Relaxed crystal structures

Hf2Ag3B3 (C2/c), relaxed in r2SCAN:
{"group": "C2/c", "cell": {"a": 50.583, "b": 3.111, "c": 5.532, "beta": 93.14}, "sites": [["Hf", "8f", 0.0345, 0.2495, 0.2673], ["Hf", "8f", 0.1022, 0.2399, 0.3013], ["Ag", "8f", 0.1498, 0.502, 0.0755], ["Ag", "8f", 0.1903, 0.0072, 0.8455], ["Ag", "8f", 0.2301, 0.4988, 0.1152], ["B", "8f", 0, 0.25, 0.5828], ["B", "8f", 0.0689, 0.251, 0.6172], ["B", "8f", 0.0689, 0.2511, 0.9519]]}

Hf2Ag3B3 (P-3m1), relaxed in r2SCAN:
{"group": "P-3m1", "cell": {"a": 3.11, "c": 26.333}, "sites": [["B", "2d", "1/3", "2/3", -0.0001], ["Hf", "2c", 0, 0, 0.0666], ["B", "2d", "1/3", "2/3", 0.1328], ["B", "2d", "2/3", "1/3", 0.1333], ["Hf", "2c", 0, 0, 0.1973], ["Ag", "2d", "1/3", "2/3", 0.2876], ["Ag", "2c", 0, 0, 0.3737], ["Ag", "2d", "2/3", "1/3", 0.4579]]}

Hf2Ag3B3 (Cmcm), relaxed in r2SCAN:
{"group": "Cmcm", "cell": {"a": 3.461, "b": 39.476, "c": 3.135}, "sites": [["Hf", "4c", 0, 0.0346, 0.25], ["Hf", "4c", 0, 0.8969, 0.25], ["B", "4c", 0, 0.4887, 0.25], ["B", "4c", 0, 0.4419, 0.25], ["B", "4c", 0, 0.5802, 0.25], ["Ag", "4c", 0, 0.6493, 0.25], ["Ag", "4c", 0, 0.8114, 0.25], ["Ag", "4c", 0, 0.73, 0.25]]}

Hf2Ag3B3 (Cmcm), relaxed in r2SCAN:
{"group": "Cmcm", "cell": {"a": 3.486, "b": 194.488, "c": 3.155}, "sites": [["Hf", "4c", 0, 0.007, 0.25], ["Hf", "4c", 0, 0.9791, 0.25], ["Hf", "4c", 0, 0.0349, 0.25], ["Hf", "4c", 0, 0.9512, 0.25], ["Hf", "4c", 0, 0.0628, 0.25], ["Hf", "4c", 0, 0.9232, 0.25], ["Hf", "4c", 0, 0.0908, 0.25], ["Hf", "4c", 0, 0.8955, 0.25], ["B", "4c", 0, 0.4977, 0.25], ["B", "4c", 0, 0.5163, 0.25], ["B", "4c", 0, 0.4884, 0.25], ["B", "4c", 0, 0.4698, 0.25], ["B", "4c", 0, 0.5256, 0.25], ["B", "4c", 0, 0.5442, 0.25], ["B", "4c", 0, 0.4605, 0.25], ["B", "4c", 0, 0.4419, 0.25], ["B", "4c", 0, 0.5535, 0.25], ["B", "4c", 0, 0.5721, 0.25], ["B", "4c", 0, 0.4325, 0.25], ["B", "4c", 0, 0.414, 0.25], ["B", "4c", 0, 0.5814, 0.25], ["B", "4c", 0, 0.6, 0.25], ["B", "4c", 0, 0.4046, 0.25], ["Ag", "4c", 0, 0.6133, 0.25], ["Ag", "4c", 0, 0.8789, 0.25], ["Hf", "4c", 0, 0.6298, 0.25], ["Hf", "4c", 0, 0.8603, 0.25], ["Ag", "4c", 0, 0.6488, 0.25], ["Ag", "4c", 0, 0.8431, 0.25], ["Ag", "4c", 0, 0.6651, 0.25], ["Ag", "4c", 0, 0.8269, 0.25], ["Ag", "4c", 0, 0.6812, 0.25], ["Ag", "4c", 0, 0.8107, 0.25], ["Ag", "4c", 0, 0.6974, 0.25], ["Ag", "4c", 0, 0.7945, 0.25], ["Ag", "4c", 0, 0.7136, 0.25], ["Ag", "4c", 0, 0.7783, 0.25], ["Ag", "4c", 0, 0.7298, 0.25], ["Ag", "4c", 0, 0.7621, 0.25], ["Ag", "4c", 0, 0.7459, 0.25]]}

HfAg2 (I4/mmm), relaxed in r2SCAN:
{"group": "I4/mmm", "cell": {"a": 3.507, "c": 8.98}, "sites": [["Hf", "2a", 0, 0, 0], ["Ag", "4e", 0, 0, 0.3287]]}

Hf2Ag3B3 (P-3m1), relaxed in r2SCAN:
{"group": "P-3m1", "cell": {"a": 3.105, "c": 131.806}, "sites": [["B", "2d", "1/3", "2/3", 0], ["B", "2d", "1/3", "2/3", 0.0265], ["B", "2d", "2/3", "1/3", 0.0266], ["B", "2d", "1/3", "2/3", 0.0531], ["B", "2d", "2/3", "1/3", 0.0531], ["B", "2d", "1/3", "2/3", 0.0796], ["B", "2d", "2/3", "1/3", 0.0796], ["B", "2d", "1/3", "2/3", 0.1062], ["B", "2d", "2/3", "1/3", 0.1062], ["B", "2d", "1/3", "2/3", 0.1327], ["B", "2d", "2/3", "1/3", 0.1327], ["B", "2d", "1/3", "2/3", 0.1593], ["B", "2d", "2/3", "1/3", 0.1593], ["B", "2d", "1/3", "2/3", 0.1859], ["B", "2d", "2/3", "1/3", 0.1858], ["Hf", "2c", 0, 0, 0.0133], ["Hf", "2c", 0, 0, 0.0398], ["Hf", "2c", 0, 0, 0.0664], ["Hf", "2c", 0, 0, 0.0929], ["Hf", "2c", 0, 0, 0.1195], ["Hf", "2c", 0, 0, 0.146], ["Hf", "2c", 0, 0, 0.1725], ["Hf", "2c", 0, 0, 0.1988], ["Ag", "2d", "2/3", "1/3", 0.2167], ["Ag", "2d", "1/3", "2/3", 0.2341], ["Hf", "2d", "2/3", "1/3", 0.2524], ["Hf", "2d", "1/3", "2/3", 0.2708], ["Ag", "2d", "2/3", "1/3", 0.2891], ["Ag", "2d", "1/3", "2/3", 0.3063], ["Ag", "2c", 0, 0, 0.3231], ["Ag", "2d", "2/3", "1/3", 0.3399], ["Ag", "2d", "1/3", "2/3", 0.3568], ["Ag", "2c", 0, 0, 0.3736], ["Ag", "2d", "2/3", "1/3", 0.3905], ["Ag", "2d", "1/3", "2/3", 0.4073], ["Ag", "2c", 0, 0, 0.4242], ["Ag", "2d", "2/3", "1/3", 0.441], ["Ag", "2d", "1/3", "2/3", 0.4579], ["Ag", "2c", 0, 0, 0.4747], ["Ag", "2d", "2/3", "1/3", 0.4916]]}

Hf2Ag3B3 (Imm2), relaxed in r2SCAN:
{"group": "Imm2", "cell": {"a": 3.237, "b": 3.418, "c": 19.753}, "sites": [["Hf", "2a", 0, 0, 0], ["Hf", "2b", 0, 0.5, 0.6352], ["B", "2a", 0, 0, 0.542], ["B", "2b", 0, 0.5, 0.0888], ["B", "2b", 0, 0.5, 0.1774], ["Ag", "2a", 0, 0, 0.2575], ["Ag", "2a", 0, 0, 0.8359], ["Ag", "2a", 0, 0, 0.411]]}

Hf2Ag3B3 (Amm2), relaxed in r2SCAN:
{"group": "Amm2", "cell": {"a": 3.155, "b": 3.48, "c": 195.257}, "sites": [["Hf", "2a", 0, 0, 0.007], ["Hf", "2a", 0, 0, 0.9792], ["Hf", "2a", 0, 0, 0.0348], ["Hf", "2a", 0, 0, 0.9514], ["Hf", "2a", 0, 0, 0.0626], ["Hf", "2a", 0, 0, 0.9236], ["Hf", "2a", 0, 0, 0.0905], ["Hf", "2a", 0, 0, 0.8957], ["Hf", "2b", 0.5, 0, 0.9931], ["Hf", "2b", 0.5, 0, 0.0209], ["Hf", "2b", 0.5, 0, 0.9653], ["Hf", "2b", 0.5, 0, 0.0487], ["Hf", "2b", 0.5, 0, 0.9375], ["Hf", "2b", 0.5, 0, 0.0765], ["Hf", "2b", 0.5, 0, 0.9096], ["Hf", "2b", 0.5, 0, 0.1044], ["B", "2a", 0, 0, 0.4977], ["B", "2a", 0, 0, 0.5163], ["B", "2a", 0, 0, 0.4885], ["B", "2a", 0, 0, 0.4699], ["B", "2a", 0, 0, 0.5255], ["B", "2a", 0, 0, 0.5441], ["B", "2a", 0, 0, 0.4607], ["B", "2a", 0, 0, 0.4421], ["B", "2a", 0, 0, 0.5533], ["B", "2a", 0, 0, 0.5719], ["B", "2a", 0, 0, 0.4328], ["B", "2a", 0, 0, 0.4143], ["B", "2a", 0, 0, 0.5812], ["B", "2a", 0, 0, 0.5999], ["B", "2a", 0, 0, 0.405], ["B", "2b", 0.5, 0, 0.5024], ["B", "2b", 0.5, 0, 0.4838], ["B", "2b", 0.5, 0, 0.5116], ["B", "2b", 0.5, 0, 0.5302], ["B", "2b", 0.5, 0, 0.4746], ["B", "2b", 0.5, 0, 0.456], ["B", "2b", 0.5, 0, 0.5394], ["B", "2b", 0.5, 0, 0.558], ["B", "2b", 0.5, 0, 0.4468], ["B", "2b", 0.5, 0, 0.4282], ["B", "2b", 0.5, 0, 0.5673], ["B", "2b", 0.5, 0, 0.5858], ["B", "2b", 0.5, 0, 0.4189], ["B", "2b", 0.5, 0, 0.4002], ["B", "2b", 0.5, 0, 0.5951], ["Hf", "2a", 0, 0, 0.6142], ["Ag", "2b", 0.5, 0, 0.1229], ["Ag", "2a", 0, 0, 0.631], ["Hf", "2b", 0.5, 0, 0.1396], ["Hf", "2a", 0, 0, 0.6496], ["Hf", "2b", 0.5, 0, 0.3858], ["Ag", "2b", 0.5, 0, 0.1586], ["Ag", "2b", 0.5, 0, 0.1748], ["Ag", "2b", 0.5, 0, 0.191], ["Ag", "2b", 0.5, 0, 0.2071], ["Ag", "2b", 0.5, 0, 0.2233], ["Ag", "2b", 0.5, 0, 0.2394], ["Ag", "2b", 0.5, 0, 0.2556], ["Ag", "2b", 0.5, 0, 0.2717], ["Ag", "2b", 0.5, 0, 0.2879], ["Ag", "2b", 0.5, 0, 0.304], ["Ag", "2b", 0.5, 0, 0.3202], ["Ag", "2b", 0.5, 0, 0.3364], ["Ag", "2b", 0.5, 0, 0.3525], ["Ag", "2b", 0.5, 0, 0.3687], ["Ag", "2a", 0, 0, 0.6667], ["Ag", "2a", 0, 0, 0.6829], ["Ag", "2a", 0, 0, 0.699], ["Ag", "2a", 0, 0, 0.7152], ["Ag", "2a", 0, 0, 0.7314], ["Ag", "2a", 0, 0, 0.7475], ["Ag", "2a", 0, 0, 0.7637], ["Ag", "2a", 0, 0, 0.7798], ["Ag", "2a", 0, 0, 0.796], ["Ag", "2a", 0, 0, 0.8121], ["Ag", "2a", 0, 0, 0.8283], ["Ag", "2a", 0, 0, 0.8444], ["Ag", "2a", 0, 0, 0.8606], ["Ag", "2a", 0, 0, 0.8768]]}

Hf2Ag3B3 (Cmcm), relaxed in r2SCAN:
{"group": "Cmcm", "cell": {"a": 3.468, "b": 197.071, "c": 3.145}, "sites": [["Hf", "4c", 0, 0.0069, 0.25], ["Hf", "4c", 0, 0.9793, 0.25], ["Hf", "4c", 0, 0.0345, 0.25], ["Hf", "4c", 0, 0.9517, 0.25], ["Hf", "4c", 0, 0.062, 0.25], ["Hf", "4c", 0, 0.9241, 0.25], ["Hf", "4c", 0, 0.0897, 0.25], ["Hf", "4c", 0, 0.8967, 0.25], ["B", "4c", 0, 0.4977, 0.25], ["B", "4c", 0, 0.5161, 0.25], ["B", "4c", 0, 0.4885, 0.25], ["B", "4c", 0, 0.4701, 0.25], ["B", "4c", 0, 0.5253, 0.25], ["B", "4c", 0, 0.5437, 0.25], ["B", "4c", 0, 0.4609, 0.25], ["B", "4c", 0, 0.4425, 0.25], ["B", "4c", 0, 0.5529, 0.25], ["B", "4c", 0, 0.5712, 0.25], ["B", "4c", 0, 0.4333, 0.25], ["B", "4c", 0, 0.415, 0.25], ["B", "4c", 0, 0.5804, 0.25], ["B", "4c", 0, 0.5988, 0.25], ["B", "4c", 0, 0.4057, 0.25], ["Ag", "4c", 0, 0.6127, 0.25], ["Hf", "4c", 0, 0.8779, 0.25], ["Hf", "4c", 0, 0.6321, 0.25], ["Ag", "4c", 0, 0.8589, 0.25], ["Ag", "4c", 0, 0.6492, 0.25], ["Ag", "4c", 0, 0.8427, 0.25], ["Ag", "4c", 0, 0.6653, 0.25], ["Ag", "4c", 0, 0.8266, 0.25], ["Ag", "4c", 0, 0.6815, 0.25], ["Ag", "4c", 0, 0.8105, 0.25], ["Ag", "4c", 0, 0.6976, 0.25], ["Ag", "4c", 0, 0.7943, 0.25], ["Ag", "4c", 0, 0.7137, 0.25], ["Ag", "4c", 0, 0.7782, 0.25], ["Ag", "4c", 0, 0.7298, 0.25], ["Ag", "4c", 0, 0.7621, 0.25], ["Ag", "4c", 0, 0.746, 0.25]]}

Hf2Ag3B3 (Cmcm), relaxed in r2SCAN:
{"group": "Cmcm", "cell": {"a": 3.479, "b": 117.478, "c": 3.153}, "sites": [["Hf", "4c", 0, 0.0116, 0.25], ["Hf", "4c", 0, 0.0578, 0.25], ["Hf", "4c", 0, 0.1042, 0.25], ["Hf", "4c", 0, 0.3793, 0.25], ["Hf", "4c", 0, 0.919, 0.25], ["Hf", "4c", 0, 0.9653, 0.25], ["Ag", "4c", 0, 0.1355, 0.25], ["Ag", "4c", 0, 0.1626, 0.25], ["Ag", "4c", 0, 0.1895, 0.25], ["Ag", "4c", 0, 0.2164, 0.25], ["Ag", "4c", 0, 0.2433, 0.25], ["Ag", "4c", 0, 0.2702, 0.25], ["Ag", "4c", 0, 0.2971, 0.25], ["Ag", "4c", 0, 0.324, 0.25], ["Ag", "4c", 0, 0.3509, 0.25], ["B", "4c", 0, 0.4034, 0.25], ["B", "4c", 0, 0.4345, 0.25], ["B", "4c", 0, 0.4499, 0.25], ["B", "4c", 0, 0.4807, 0.25], ["B", "4c", 0, 0.4962, 0.25], ["B", "4c", 0, 0.527, 0.25], ["B", "4c", 0, 0.5424, 0.25], ["B", "4c", 0, 0.5732, 0.25], ["B", "4c", 0, 0.5887, 0.25]]}
